Relaxed crystal structures

Mn3Co3Al2 (Pn-3m), relaxed in r2SCAN:
{"group": "Pn-3m", "origin": 2, "cell": {"a": 5.774}, "sites": [["Mn", "2a", 0.25, 0.25, 0.25], ["Co", "6d", 0.25, 0.75, 0.75], ["Mn", "4b", 0, 0, 0], ["Al", "4c", 0.5, 0.5, 0.5]]}

Mn5Co8Al3 (Pm-3m), relaxed in r2SCAN:
{"group": "Pm-3m", "cell": {"a": 5.664}, "sites": [["Mn", "1a", 0, 0, 0], ["Al", "3c", 0, 0.5, 0.5], ["Mn", "1b", 0.5, 0.5, 0.5], ["Mn", "3d", 0.5, 0, 0], ["Co", "8g", 0.2461, 0.2461, 0.2461]]}

Mn2AlTe4 (I-4), relaxed in r2SCAN:
{"group": "I-4", "cell": {"a": 6, "c": 12.453}, "sites": [["Mn", "2a", 0, 0, 0], ["Al", "2b", 0, 0, 0.5], ["Mn", "2c", 0, 0.5, 0.25], ["Te", "8g", 0.271, 0.2393, 0.1293]]}

Mn3Co5Al2 (I4/m), relaxed in r2SCAN:
{"group": "I4/m", "cell": {"a": 8.956, "c": 5.661}, "sites": [["Mn", "2a", 0, 0, 0], ["Mn", "2b", 0, 0, 0.5], ["Mn", "8h", 0.3021, 0.1018, 0], ["Al", "8h", 0.2005, 0.3997, 0], ["Co", "4d", 0, 0.5, 0.25], ["Co", "16i", 0.0981, 0.1972, 0.2459]]}

Mn5Co8Al3 (C2/m), relaxed in r2SCAN:
{"group": "C2/m", "cell": {"a": 13.392, "b": 4.037, "c": 6.998, "beta": 100}, "sites": [["Mn", "2a", 0, 0, 0], ["Mn", "4i", 0.8785, 0, 0.6251], ["Mn", "4i", 0.6222, 0, 0.8733], ["Al", "4i", 0.75, 0, 0.2508], ["Al", "2d", 0, 0.5, 0.5], ["Co", "4i", 0.9367, 0, 0.3105], ["Co", "4i", 0.8108, 0, 0.9368], ["Co", "4i", 0.691, 0, 0.5635], ["Co", "4i", 0.5632, 0, 0.1863]]}

Mn5Co8Al3 (R-3m), relaxed in r2SCAN:
{"group": "R-3m", "cell": {"a": 4.038, "c": 39.56}, "sites": [["Mn", "3a", 0, 0, 0], ["Mn", "6c", 0, 0, 0.1263], ["Mn", "6c", 0, 0, 0.3743], ["Al", "6c", 0, 0, 0.25], ["Al", "3b", 0, 0, 0.5], ["Co", "6c", 0, 0, 0.0635], ["Co", "6c", 0, 0, 0.1879], ["Co", "6c", 0, 0, 0.3124], ["Co", "6c", 0, 0, 0.4368]]}
